Relaxed structures: Pm-3m HfRu(100) on Pbcn FeAl3Si2(001)

13 cells of HfRu(100) on 4 of FeAl3Si2(001), with [02-3] along [100]; the film is strained by +3.6% and +3.6% in the plane and −1.2% along its normal. The learned potential PET-MAD placed the film on the substrate, for up to three pairs of terminations. DFT then relaxed up to 6 Å on each side of the interface, with the rest of the substrate held and the rest of the film rigid, and the same atoms of each slab alone.

The interface (72 Al, 24 Fe, 52 Hf, 52 Ru and 48 Si atoms), relaxed in r2SCAN+rVV10:
248
Lattice="12.0232 0 0 0 12.0275 0 0 0 38.4" pbc="T T F"
Al 5.116 2.238 6.815
Al 11.128 2.238 6.815
Al 3.898 5.245 6.82
Al 9.909 5.245 6.82
Al 5.116 8.252 6.815
Al 11.128 8.252 6.815
Al 3.898 11.259 6.82
Al 9.909 11.259 6.82
Si 2.075 1.048 7.085
Si 8.086 1.048 7.085
Si 0.932 4.057 7.092
Si 6.944 4.057 7.092
Si 2.075 7.061 7.085
Si 8.086 7.061 7.085
Si 0.932 10.071 7.092
Si 6.944 10.071 7.092
Fe 0.033 0.107 7.862
Fe 6.044 0.107 7.862
Fe 2.979 3.114 7.863
Fe 8.991 3.114 7.863
Fe 0.033 6.121 7.862
Fe 6.044 6.121 7.862
Fe 2.979 9.128 7.863
Fe 8.991 9.128 7.863
Si 4.014 1.059 8.75
Si 10.026 1.059 8.75
Si 5.004 4.059 8.748
Si 11.016 4.059 8.748
Si 4.014 7.072 8.75
Si 10.026 7.072 8.75
Si 5.004 10.073 8.748
Si 11.016 10.073 8.748
Al 0.799 2.217 8.94
Al 6.81 2.217 8.94
Al 2.209 5.23 8.943
Al 8.221 5.23 8.943
Al 0.799 8.231 8.94
Al 6.81 8.231 8.94
Al 2.209 11.244 8.943
Al 8.221 11.244 8.943
Al 3.003 2.993 10.184
Al 9.014 2.993 10.184
Al 0 5.995 10.185
Al 6.011 5.995 10.185
Al 3.003 9.007 10.184
Al 9.014 9.007 10.184
Al 0 12.009 10.185
Al 6.011 12.009 10.185
Al 3.848 0.801 11.461
Al 9.86 0.801 11.461
Al 5.169 3.808 11.461
Al 11.181 3.808 11.461
Al 3.848 6.815 11.461
Al 9.86 6.815 11.461
Al 5.169 9.822 11.461
Al 11.181 9.822 11.461
Si 0.983 1.973 11.629
Si 6.995 1.973 11.629
Si 2.023 4.98 11.629
Si 8.034 4.98 11.629
Si 0.983 7.987 11.629
Si 6.995 7.987 11.629
Si 2.023 10.994 11.629
Si 8.034 10.994 11.629
Fe 3.006 2.938 12.525
Fe 9.017 2.938 12.525
Fe 0 5.945 12.525
Fe 6.012 5.945 12.525
Fe 3.006 8.952 12.525
Fe 9.017 8.952 12.525
Fe 0 11.959 12.525
Fe 6.012 11.959 12.525
Si 5.029 1.973 13.421
Si 11.04 1.973 13.421
Si 3.989 4.98 13.421
Si 10.001 4.98 13.421
Si 5.029 7.987 13.421
Si 11.04 7.987 13.421
Si 3.989 10.994 13.421
Si 10.001 10.994 13.421
Al 2.163 0.801 13.589
Al 8.175 0.801 13.589
Al 0.843 3.808 13.589
Al 6.854 3.808 13.589
Al 2.163 6.815 13.589
Al 8.175 6.815 13.589
Al 0.843 9.822 13.589
Al 6.854 9.822 13.589
Al 5.903 6.023 14.813
Al 9.049 9.071 14.803
Al 9.058 2.995 14.886
Al 0.032 5.958 14.886
Al 2.965 9.004 14.894
Al 5.965 12.007 14.851
Al 0.053 0.064 14.968
Al 2.892 2.983 15.014
Al 5.318 2.292 15.976
Al 11.265 8.255 16.049
Al 9.812 5.263 16.071
Al 5.162 8.326 16.07
Al 9.872 11.339 16.146
Si 6.944 4.13 16.238
Si 7.973 7.137 16.19
Si 7 10.127 16.198
Al 3.724 11.329 16.164
Al 11.331 2.307 16.298
Si 2.064 6.926 16.332
Si 8.057 1.144 16.414
Al 4.161 4.814 16.512
Si 1.061 10.165 16.504
Si 1.948 1.038 16.552
Si 1.112 4.14 16.635
Fe 6.045 6.259 17.045
Fe 9.025 9.164 17.037
Fe 6.067 0.133 17.147
Fe 9.005 3.235 17.198
Fe 11.963 6.184 17.176
Fe 3.031 9.057 17.213
Fe 11.931 0.093 17.43
Fe 3.052 2.941 17.491
Si 9.748 7.138 17.837
Si 3.971 6.854 17.867
Al 6.812 8.444 18.03
Si 11.039 9.861 17.967
Si 4.645 1.458 18.137
Si 11.071 4.271 18.057
Al 8.204 11.253 18.132
Si 9.965 1.466 18.218
Al 7.953 5.307 18.177
Si 4.725 10.303 18.204
Al 1.026 8.092 18.274
Al 7.02 2.339 18.553
Al 1.776 5.182 19.024
Al 1.646 10.569 18.967
Al 0.334 2.264 19.159
Al 2.679 1.002 19.326
Si 4.412 3.795 19.266
Al 6.082 6.448 19.419
Al 8.88 9.05 19.424
Al 11.425 6.643 19.523
Al 9.143 3.608 19.623
Al 3.38 8.531 19.599
Al 10.696 11.647 19.559
Al 6.181 11.704 19.596
Ru 6.754 4.228 20.404
Ru 3.921 5.94 20.426
Ru 8.99 6.613 20.38
Ru 5.111 1.701 20.462
Ru 11.547 4.433 20.511
Ru 6.276 8.771 20.512
Ru 11.142 9.367 20.497
Ru 3.808 10.84 20.462
Ru 2.395 3.137 20.57
Ru 0.827 0.174 20.677
Ru 10.14 1.728 20.727
Ru 8.363 11.192 20.706
Ru 1.436 7.473 20.761
Hf 7.655 1.651 21.866
Hf 1.321 9.853 22.042
Hf 1.922 5.307 22.145
Hf 3.084 0.785 22.198
Hf 0.214 2.466 22.204
Hf 4.754 3.65 22.154
Hf 9.419 4.343 22.228
Hf 6.676 6.323 22.157
Hf 11.271 7.112 22.237
Hf 3.956 8.145 22.232
Hf 8.585 8.99 22.195
Hf 5.877 10.962 22.229
Hf 10.522 11.665 22.312
Ru 5.345 1.234 23.736
Ru 7.127 3.958 23.718
Ru 0.759 0.204 23.795
Ru 9.939 2.048 23.787
Ru 2.52 3.047 23.779
Ru 11.737 4.823 23.781
Ru 4.36 5.842 23.753
Ru 8.983 6.684 23.753
Ru 1.617 7.623 23.806
Ru 6.257 8.588 23.761
Ru 10.907 9.416 23.781
Ru 3.515 10.44 23.759
Ru 8.143 11.328 23.791
Hf 3.024 0.711 25.346
Hf 7.634 1.627 25.256
Hf 4.856 3.49 25.329
Hf 2.071 5.332 25.338
Hf 6.701 6.251 25.335
Hf 1.178 9.945 25.307
Hf 0.228 2.535 25.354
Hf 9.464 4.377 25.353
Hf 11.332 7.168 25.363
Hf 3.933 8.109 25.358
Hf 8.558 9.025 25.353
Hf 5.8 10.894 25.353
Hf 10.413 11.796 25.382
Ru 0.699 0.236 26.937
Ru 5.323 1.161 26.937
Ru 9.948 2.087 26.937
Ru 2.549 3.012 26.937
Ru 7.173 3.937 26.937
Ru 11.797 4.862 26.937
Ru 4.399 5.787 26.937
Ru 9.023 6.712 26.937
Ru 1.624 7.638 26.937
Ru 6.248 8.563 26.937
Ru 10.873 9.488 26.937
Ru 3.474 10.413 26.937
Ru 8.098 11.338 26.937
Hf 3.014 0.701 28.49
Hf 7.638 1.626 28.49
Hf 0.239 2.551 28.49
Hf 4.863 3.476 28.49
Hf 9.488 4.402 28.49
Hf 2.089 5.327 28.49
Hf 6.713 6.252 28.49
Hf 11.337 7.177 28.49
Hf 3.938 8.102 28.49
Hf 8.563 9.027 28.49
Hf 1.164 9.953 28.49
Hf 5.788 10.878 28.49
Hf 10.412 11.803 28.49
Ru 0.701 0.23 30.179
Ru 5.325 1.155 30.179
Ru 9.95 2.081 30.179
Ru 2.551 3.006 30.179
Ru 7.175 3.931 30.179
Ru 11.799 4.856 30.179
Ru 4.4 5.782 30.179
Ru 9.025 6.707 30.179
Ru 1.626 7.632 30.179
Ru 6.25 8.557 30.179
Ru 10.874 9.482 30.179
Ru 3.476 10.408 30.179
Ru 8.1 11.333 30.179
Hf 3.017 0.704 31.597
Hf 7.641 1.629 31.597
Hf 0.242 2.554 31.597
Hf 4.867 3.479 31.597
Hf 9.491 4.405 31.597
Hf 2.092 5.33 31.597
Hf 6.716 6.255 31.597
Hf 11.341 7.18 31.597
Hf 3.942 8.105 31.597
Hf 8.566 9.031 31.597
Hf 1.167 9.956 31.597
Hf 5.792 10.881 31.597
Hf 10.416 11.806 31.597

The strained slab of Pm-3m HfRu(100) alone (52 Hf and 52 Ru atoms), relaxed in r2SCAN+rVV10:
104
Lattice="12.0232 0 0 0 12.0275 0 0 0 24" pbc="T T F"
Ru 0.701 0.253 6.664
Ru 5.325 1.177 6.664
Ru 9.95 2.103 6.664
Ru 2.55 3.028 6.664
Ru 7.175 3.953 6.664
Ru 11.799 4.878 6.664
Ru 4.4 5.803 6.664
Ru 9.025 6.728 6.664
Ru 1.626 7.654 6.664
Ru 6.25 8.579 6.664
Ru 10.874 9.504 6.664
Ru 3.476 10.43 6.664
Ru 8.1 11.355 6.664
Hf 3.014 0.716 7.894
Hf 7.638 1.641 7.894
Hf 0.239 2.566 7.894
Hf 4.863 3.491 7.893
Hf 9.488 4.416 7.894
Hf 2.089 5.341 7.894
Hf 6.713 6.267 7.893
Hf 11.337 7.192 7.894
Hf 3.938 8.117 7.893
Hf 8.563 9.042 7.893
Hf 1.164 9.967 7.893
Hf 5.788 10.893 7.894
Hf 10.412 11.818 7.894
Ru 0.701 0.253 9.615
Ru 5.325 1.178 9.615
Ru 9.95 2.104 9.615
Ru 2.551 3.029 9.615
Ru 7.175 3.954 9.615
Ru 11.799 4.879 9.615
Ru 4.4 5.804 9.615
Ru 9.025 6.73 9.615
Ru 1.626 7.655 9.615
Ru 6.25 8.58 9.615
Ru 10.874 9.505 9.615
Ru 3.476 10.43 9.615
Ru 8.1 11.355 9.615
Hf 3.013 0.716 11.08
Hf 7.637 1.641 11.08
Hf 0.238 2.566 11.08
Hf 4.862 3.491 11.08
Hf 9.487 4.417 11.08
Hf 2.088 5.342 11.08
Hf 6.712 6.267 11.08
Hf 11.336 7.192 11.08
Hf 3.938 8.117 11.08
Hf 8.562 9.043 11.08
Hf 1.163 9.968 11.08
Hf 5.787 10.893 11.08
Hf 10.412 11.818 11.08
Ru 0.701 0.253 12.726
Ru 5.325 1.178 12.726
Ru 9.949 2.103 12.726
Ru 2.55 3.028 12.726
Ru 7.174 3.954 12.726
Ru 11.799 4.879 12.726
Ru 4.4 5.804 12.726
Ru 9.024 6.729 12.726
Ru 1.625 7.654 12.726
Ru 6.25 8.58 12.726
Ru 10.874 9.505 12.726
Ru 3.475 10.43 12.726
Ru 8.099 11.355 12.726
Hf 3.015 0.718 14.28
Hf 7.639 1.643 14.28
Hf 0.24 2.568 14.28
Hf 4.865 3.493 14.28
Hf 9.489 4.418 14.28
Hf 2.09 5.343 14.28
Hf 6.714 6.269 14.28
Hf 11.339 7.194 14.28
Hf 3.94 8.119 14.28
Hf 8.564 9.044 14.28
Hf 1.165 9.969 14.28
Hf 5.79 10.895 14.28
Hf 10.414 11.82 14.28
Ru 0.702 0.247 15.969
Ru 5.327 1.172 15.969
Ru 9.951 2.098 15.969
Ru 2.552 3.023 15.969
Ru 7.176 3.948 15.969
Ru 11.801 4.873 15.969
Ru 4.402 5.798 15.969
Ru 9.026 6.723 15.969
Ru 1.627 7.649 15.969
Ru 6.252 8.574 15.969
Ru 10.876 9.499 15.969
Ru 3.477 10.424 15.969
Ru 8.101 11.349 15.969
Hf 3.018 0.721 17.387
Hf 7.643 1.646 17.387
Hf 0.244 2.571 17.387
Hf 4.868 3.496 17.387
Hf 9.492 4.421 17.387
Hf 2.094 5.347 17.387
Hf 6.718 6.272 17.387
Hf 11.342 7.197 17.387
Hf 3.943 8.122 17.387
Hf 8.568 9.047 17.387
Hf 1.169 9.973 17.387
Hf 5.793 10.898 17.387
Hf 10.417 11.823 17.387

The interface (72 Al, 24 Fe, 52 Hf, 52 Ru and 48 Si atoms), relaxed in r2SCAN+rVV10:
248
Lattice="12.0232 0 0 0 12.0275 0 0 0 40.32" pbc="T T F"
Al 2.734 3.013 7.286
Al 8.746 3.013 7.286
Al 2.734 9.027 7.286
Al 8.746 9.027 7.286
Al 5.151 2.199 8.507
Al 11.163 2.199 8.507
Al 3.941 5.255 8.526
Al 9.952 5.255 8.526
Al 5.151 8.213 8.507
Al 11.163 8.213 8.507
Al 3.941 11.269 8.526
Al 9.952 11.269 8.526
Si 2.029 1.007 8.777
Si 8.041 1.007 8.777
Si 0.917 4.112 8.827
Si 6.928 4.112 8.827
Si 2.029 7.021 8.777
Si 8.041 7.021 8.777
Si 0.917 10.126 8.827
Si 6.928 10.126 8.827
Fe 0.021 0.113 9.627
Fe 6.033 0.113 9.627
Fe 0.021 6.127 9.627
Fe 6.033 6.127 9.627
Fe 3.007 3.127 9.697
Fe 9.019 3.127 9.697
Fe 3.007 9.141 9.697
Fe 9.019 9.141 9.697
Si 4.006 1.086 10.487
Si 10.018 1.086 10.487
Si 5.004 4.065 10.507
Si 11.015 4.065 10.507
Si 4.006 7.1 10.487
Si 10.018 7.1 10.487
Si 5.004 10.079 10.507
Si 11.015 10.079 10.507
Al 0.827 2.229 10.674
Al 6.838 2.229 10.674
Al 2.227 5.239 10.712
Al 8.238 5.239 10.712
Al 0.827 8.243 10.674
Al 6.838 8.243 10.674
Al 2.227 11.253 10.712
Al 8.238 11.253 10.712
Al 2.987 2.997 11.985
Al 8.999 2.997 11.985
Al 0.003 6.006 11.955
Al 6.015 6.006 11.955
Al 2.987 9.011 11.985
Al 8.999 9.011 11.985
Al 0.003 12.02 11.955
Al 6.015 12.02 11.955
Al 3.848 0.801 13.249
Al 9.86 0.801 13.249
Al 5.169 3.808 13.249
Al 11.181 3.808 13.249
Al 3.848 6.815 13.249
Al 9.86 6.815 13.249
Al 5.169 9.822 13.249
Al 11.181 9.822 13.249
Si 0.983 1.973 13.417
Si 6.995 1.973 13.417
Si 2.023 4.98 13.417
Si 8.034 4.98 13.417
Si 0.983 7.987 13.417
Si 6.995 7.987 13.417
Si 2.023 10.994 13.417
Si 8.034 10.994 13.417
Fe 3.006 2.938 14.313
Fe 9.017 2.938 14.313
Fe 0 5.945 14.313
Fe 6.012 5.945 14.313
Fe 3.006 8.952 14.313
Fe 9.017 8.952 14.313
Fe 0 11.959 14.313
Fe 6.012 11.959 14.313
Si 5.029 1.973 15.209
Si 11.04 1.973 15.209
Si 3.989 4.98 15.209
Si 10.001 4.98 15.209
Si 5.029 7.987 15.209
Si 11.04 7.987 15.209
Si 3.989 10.994 15.209
Si 10.001 10.994 15.209
Al 2.163 0.801 15.377
Al 8.175 0.801 15.377
Al 0.843 3.808 15.377
Al 6.854 3.808 15.377
Al 2.163 6.815 15.377
Al 8.175 6.815 15.377
Al 0.843 9.822 15.377
Al 6.854 9.822 15.377
Al 6.035 0.02 16.553
Al 5.982 6.054 16.627
Al 3.006 8.968 16.646
Al 2.912 3.033 16.69
Al 9.199 2.963 16.715
Al 0.04 5.897 16.698
Al 9.043 9.059 16.669
Al 11.938 0.067 16.768
Al 5.203 2.357 17.736
Al 3.623 5.362 17.79
Al 3.848 11.249 17.764
Al 9.788 5.333 17.935
Al 5.26 8.344 17.856
Si 8.012 7.069 18.009
Al 11.082 7.968 17.962
Si 8.137 1.035 18.095
Si 7.157 4.336 18.094
Si 1.94 7.12 18.148
Si 1.949 1.128 18.188
Si 1.046 9.983 18.164
Si 7.225 10.229 18.162
Al 9.81 11.288 18.175
Si 0.899 3.948 18.305
Fe 5.989 0.227 18.703
Al 11.096 2.122 18.672
Fe 5.945 6.25 18.916
Fe 3.114 9.154 18.948
Fe 3.076 3.145 19.037
Fe 8.994 3.328 19.024
Fe 9.113 8.952 19.017
Fe 11.98 6.072 19.068
Fe 0.098 11.976 19.21
Si 5.002 4.391 19.529
Si 4.058 0.984 19.567
Si 11.195 9.81 19.639
Si 5.315 10.29 19.633
Al 6.837 2.408 19.677
Si 4.059 7.127 19.8
Al 6.794 8.176 20.039
Al 2.306 11.198 19.974
Si 10.828 4.434 20.065
Al 2.023 5.255 20.314
Al 0.958 8.062 20.32
Si 10.289 7.157 20.468
Al 1.44 1.647 20.611
Al 7.506 5.064 20.578
Al 8.298 10.193 20.732
Al 9.124 1.956 20.86
Al 6.45 0.253 20.957
Si 10.767 11.712 21.013
Al 4.331 2.837 21.13
Al 3.674 9.438 21.254
Ru 2.869 7.315 21.782
Ru 5.028 5.157 21.933
Ru 0.131 6.148 21.92
Ru 8.086 7.322 21.908
Ru 10.539 9.29 21.881
Ru 3.876 0.588 22.03
Ru 9.488 4.329 21.996
Ru 6.002 10.044 22.038
Ru 11.359 1.701 22.078
Ru 2.167 3.425 22.137
Ru 1.032 11.156 22.055
Ru 6.758 2.533 22.163
Ru 8.727 11.959 22.259
Hf 5.315 7.694 23.285
Hf 0.807 8.588 23.387
Hf 11.836 3.98 23.496
Hf 7.202 4.976 23.52
Hf 10.062 6.736 23.493
Hf 1.671 1.205 23.602
Hf 2.593 5.666 23.602
Hf 8.211 9.514 23.627
Hf 6.29 0.283 23.735
Hf 9.066 2.21 23.71
Hf 3.497 10.493 23.729
Hf 10.972 11.417 23.739
Hf 4.489 3.042 23.766
Ru 0.294 6.288 25.143
Ru 7.694 7.228 25.136
Ru 3.064 8.106 25.103
Ru 3.984 0.721 25.247
Ru 11.394 1.694 25.233
Ru 2.131 3.49 25.242
Ru 9.549 4.483 25.186
Ru 4.935 5.386 25.17
Ru 10.499 9.063 25.161
Ru 5.854 9.975 25.186
Ru 1.227 10.907 25.214
Ru 6.774 2.618 25.269
Ru 8.621 11.849 25.275
Hf 11.854 3.999 26.741
Hf 7.239 4.932 26.746
Hf 10.014 6.767 26.729
Hf 5.386 7.683 26.676
Hf 0.767 8.595 26.706
Hf 6.315 0.273 26.82
Hf 1.679 1.209 26.785
Hf 9.081 2.142 26.809
Hf 4.462 3.07 26.829
Hf 2.607 5.836 26.759
Hf 8.155 9.526 26.771
Hf 3.537 10.437 26.802
Hf 10.931 11.38 26.816
Ru 3.997 0.747 28.367
Ru 11.396 1.672 28.367
Ru 6.771 2.597 28.367
Ru 2.147 3.522 28.367
Ru 9.546 4.447 28.367
Ru 4.922 5.373 28.367
Ru 0.297 6.298 28.367
Ru 7.696 7.223 28.367
Ru 3.072 8.148 28.367
Ru 10.471 9.073 28.367
Ru 5.846 9.999 28.367
Ru 1.222 10.924 28.367
Ru 8.621 11.849 28.367
Hf 6.311 0.282 29.92
Hf 1.687 1.207 29.92
Hf 9.086 2.132 29.92
Hf 4.462 3.058 29.92
Hf 11.861 3.983 29.92
Hf 7.236 4.908 29.92
Hf 2.612 5.833 29.92
Hf 10.011 6.758 29.92
Hf 5.386 7.684 29.92
Hf 0.762 8.609 29.92
Hf 8.161 9.534 29.92
Hf 3.537 10.459 29.92
Hf 10.936 11.384 29.92
Ru 3.999 0.752 31.609
Ru 11.398 1.678 31.609
Ru 6.773 2.603 31.609
Ru 2.149 3.528 31.609
Ru 9.548 4.453 31.609
Ru 4.923 5.378 31.609
Ru 0.299 6.304 31.609
Ru 7.698 7.229 31.609
Ru 3.074 8.154 31.609
Ru 10.473 9.079 31.609
Ru 5.848 10.004 31.609
Ru 1.224 10.93 31.609
Ru 8.623 11.855 31.609
Hf 6.315 0.279 33.027
Hf 1.69 1.204 33.027
Hf 9.089 2.129 33.027
Hf 4.465 3.054 33.027
Hf 11.864 3.98 33.027
Hf 7.239 4.905 33.027
Hf 2.615 5.83 33.027
Hf 10.014 6.755 33.027
Hf 5.39 7.681 33.027
Hf 0.765 8.606 33.027
Hf 8.164 9.531 33.027
Hf 3.54 10.456 33.027
Hf 10.939 11.381 33.027

The interface (72 Al, 24 Fe, 52 Hf, 52 Ru and 48 Si atoms), relaxed in r2SCAN+rVV10:
248
Lattice="12.0232 0 0 0 12.0275 0 0 0 40.32" pbc="T T F"
Al 0.459 0.04 7.441
Al 6.471 0.04 7.441
Al 2.578 3.066 7.447
Al 8.59 3.066 7.447
Al 0.459 6.054 7.441
Al 6.471 6.054 7.441
Al 2.578 9.08 7.447
Al 8.59 9.08 7.447
Al 5.091 2.245 8.71
Al 11.103 2.245 8.71
Al 3.928 5.256 8.716
Al 9.94 5.256 8.716
Al 5.091 8.259 8.71
Al 11.103 8.259 8.71
Al 3.928 11.27 8.716
Al 9.94 11.27 8.716
Si 2.11 1.073 9.101
Si 8.122 1.073 9.101
Si 0.903 4.074 9.104
Si 6.914 4.074 9.104
Si 2.11 7.087 9.101
Si 8.122 7.087 9.101
Si 0.903 10.088 9.104
Si 6.914 10.088 9.104
Fe 0.028 0.127 9.887
Fe 6.039 0.127 9.887
Fe 2.986 3.136 9.894
Fe 8.997 3.136 9.894
Fe 0.028 6.141 9.887
Fe 6.039 6.141 9.887
Fe 2.986 9.15 9.894
Fe 8.997 9.15 9.894
Si 4.05 1.097 10.751
Si 10.061 1.097 10.751
Si 4.972 4.097 10.75
Si 10.984 4.097 10.75
Si 4.05 7.111 10.751
Si 10.061 7.111 10.751
Si 4.972 10.111 10.75
Si 10.984 10.111 10.75
Al 0.774 2.234 10.957
Al 6.786 2.234 10.957
Al 2.235 5.25 10.957
Al 8.246 5.25 10.957
Al 0.774 8.248 10.957
Al 6.786 8.248 10.957
Al 2.235 11.264 10.957
Al 8.246 11.264 10.957
Al 2.981 2.996 12.22
Al 8.993 2.996 12.22
Al 0.02 5.997 12.218
Al 6.032 5.997 12.218
Al 2.981 9.01 12.22
Al 8.993 9.01 12.22
Al 0.02 12.011 12.218
Al 6.032 12.011 12.218
Al 3.848 0.801 13.496
Al 9.86 0.801 13.496
Al 5.169 3.808 13.496
Al 11.181 3.808 13.496
Al 3.848 6.815 13.496
Al 9.86 6.815 13.496
Al 5.169 9.822 13.496
Al 11.181 9.822 13.496
Si 0.983 1.973 13.664
Si 6.995 1.973 13.664
Si 2.023 4.98 13.664
Si 8.034 4.98 13.664
Si 0.983 7.987 13.664
Si 6.995 7.987 13.664
Si 2.023 10.994 13.664
Si 8.034 10.994 13.664
Fe 3.006 2.938 14.56
Fe 9.017 2.938 14.56
Fe 0 5.945 14.56
Fe 6.012 5.945 14.56
Fe 3.006 8.952 14.56
Fe 9.017 8.952 14.56
Fe 0 11.959 14.56
Fe 6.012 11.959 14.56
Si 5.029 1.973 15.456
Si 11.04 1.973 15.456
Si 3.989 4.98 15.456
Si 10.001 4.98 15.456
Si 5.029 7.987 15.456
Si 11.04 7.987 15.456
Si 3.989 10.994 15.456
Si 10.001 10.994 15.456
Al 2.117 0.787 15.627
Al 6.86 3.832 15.647
Al 0.821 9.815 15.63
Al 6.918 9.773 15.644
Al 8.237 0.852 15.661
Al 0.779 3.905 15.69
Al 2.079 6.79 15.666
Al 8.174 6.825 15.665
Al 2.952 3.024 16.838
Al 6.035 11.995 16.818
Al 5.985 6.05 16.936
Al 2.962 8.981 16.864
Al 12.009 11.958 16.945
Al 9.099 3.179 16.965
Al 9.216 8.962 16.973
Al 11.903 6.162 17.118
Al 5.212 2.229 17.991
Al 3.811 11.274 18.003
Al 3.662 5.325 18.098
Al 11.306 2.252 18.157
Al 5.13 8.243 18.181
Si 1.955 1.043 18.313
Si 8.02 1.107 18.326
Si 7.028 4.133 18.345
Si 0.904 9.924 18.333
Si 6.99 10.102 18.295
Al 9.873 11.208 18.281
Si 1.009 4.075 18.415
Si 7.981 7.109 18.398
Si 1.984 7.078 18.462
Al 9.783 5.485 18.782
Fe 5.96 0.146 19.049
Al 11.154 8.227 18.964
Fe 3.064 2.981 19.072
Fe 3.102 9.17 19.108
Fe 11.941 0.03 19.338
Fe 8.984 3.195 19.292
Fe 5.868 6.138 19.316
Fe 8.925 9.242 19.268
Fe 0.104 6.039 19.574
Si 4.92 4.031 19.756
Si 4.124 1.093 19.947
Si 9.864 1.281 19.966
Si 4.964 10.334 20.012
Al 2.29 11.19 20.09
Al 6.677 2.063 20.239
Si 11.11 3.923 20.174
Si 3.939 7.183 20.227
Al 6.807 8.527 20.249
Al 7.897 11.354 20.287
Al 0.981 1.806 20.503
Al 2.28 4.457 20.621
Al 7.552 4.882 20.65
Al 1.444 8.466 20.594
Si 10.805 10.407 20.597
Si 9.225 7.523 20.735
Ru 9.829 5.383 21.712
Ru 11.355 8.152 21.827
Ru 3.845 9.18 21.848
Ru 5.873 11.983 21.84
Ru 3.128 1.908 21.925
Ru 10.663 0.633 21.995
Ru 8.055 2.686 22.04
Ru 5.165 4.591 21.983
Ru 2.332 6.45 21.979
Ru 7.015 6.999 22.036
Ru 8.743 9.733 21.961
Ru 0.966 10.935 22.008
Ru 0.39 3.585 22.095
Hf 8.247 0.273 23.33
Hf 5.529 2.211 23.319
Hf 6.331 9.579 23.275
Hf 3.567 11.486 23.289
Hf 11.984 5.913 23.372
Hf 4.593 6.868 23.372
Hf 0.882 1.243 23.474
Hf 10.183 3.047 23.455
Hf 2.772 4.107 23.493
Hf 7.412 4.865 23.536
Hf 9.171 7.626 23.533
Hf 1.721 8.699 23.483
Hf 10.93 10.419 23.514
Ru 3.182 1.727 25.029
Ru 4.075 9.143 24.999
Ru 8.666 10.01 25.047
Ru 5.921 11.887 24.975
Ru 10.555 0.761 25.067
Ru 7.814 2.594 25.065
Ru 0.426 3.574 25.09
Ru 5.038 4.493 25.064
Ru 9.686 5.373 25.059
Ru 2.25 6.371 25.063
Ru 6.863 7.258 25.065
Ru 11.473 8.163 25.067
Ru 1.304 10.961 25.062
Hf 8.235 0.307 26.573
Hf 0.859 1.245 26.62
Hf 5.481 2.16 26.57
Hf 10.109 3.078 26.616
Hf 2.714 4.024 26.625
Hf 7.322 4.936 26.642
Hf 11.968 5.864 26.599
Hf 4.557 6.807 26.588
Hf 9.16 7.721 26.642
Hf 1.785 8.656 26.623
Hf 6.385 9.578 26.552
Hf 11.014 10.501 26.637
Hf 3.631 11.432 26.556
Ru 10.564 0.781 28.207
Ru 3.165 1.706 28.207
Ru 7.789 2.632 28.207
Ru 0.39 3.557 28.207
Ru 5.014 4.482 28.207
Ru 9.639 5.407 28.207
Ru 2.24 6.332 28.207
Ru 6.864 7.258 28.207
Ru 11.489 8.183 28.207
Ru 4.09 9.108 28.207
Ru 8.714 10.033 28.207
Ru 1.315 10.958 28.207
Ru 5.939 11.884 28.207
Hf 8.254 0.321 29.761
Hf 0.855 1.246 29.761
Hf 5.479 2.171 29.761
Hf 10.104 3.096 29.761
Hf 2.705 4.021 29.761
Hf 7.329 4.947 29.761
Hf 11.953 5.872 29.761
Hf 4.554 6.797 29.761
Hf 9.179 7.722 29.761
Hf 1.78 8.647 29.761
Hf 6.404 9.573 29.761
Hf 11.028 10.498 29.761
Hf 3.63 11.423 29.761
Ru 10.566 0.775 31.45
Ru 3.167 1.701 31.45
Ru 7.791 2.626 31.45
Ru 0.392 3.551 31.45
Ru 5.016 4.476 31.45
Ru 9.641 5.401 31.45
Ru 2.242 6.327 31.45
Ru 6.866 7.252 31.45
Ru 11.49 8.177 31.45
Ru 4.091 9.102 31.45
Ru 8.716 10.027 31.45
Ru 1.317 10.953 31.45
Ru 5.941 11.878 31.45
Hf 8.257 0.324 32.868
Hf 0.858 1.249 32.868
Hf 5.483 2.174 32.868
Hf 10.107 3.099 32.868
Hf 2.708 4.025 32.868
Hf 7.332 4.95 32.868
Hf 11.957 5.875 32.868
Hf 4.558 6.8 32.868
Hf 9.182 7.725 32.868
Hf 1.783 8.65 32.868
Hf 6.407 9.576 32.868
Hf 11.032 10.501 32.868
Hf 3.633 11.426 32.868
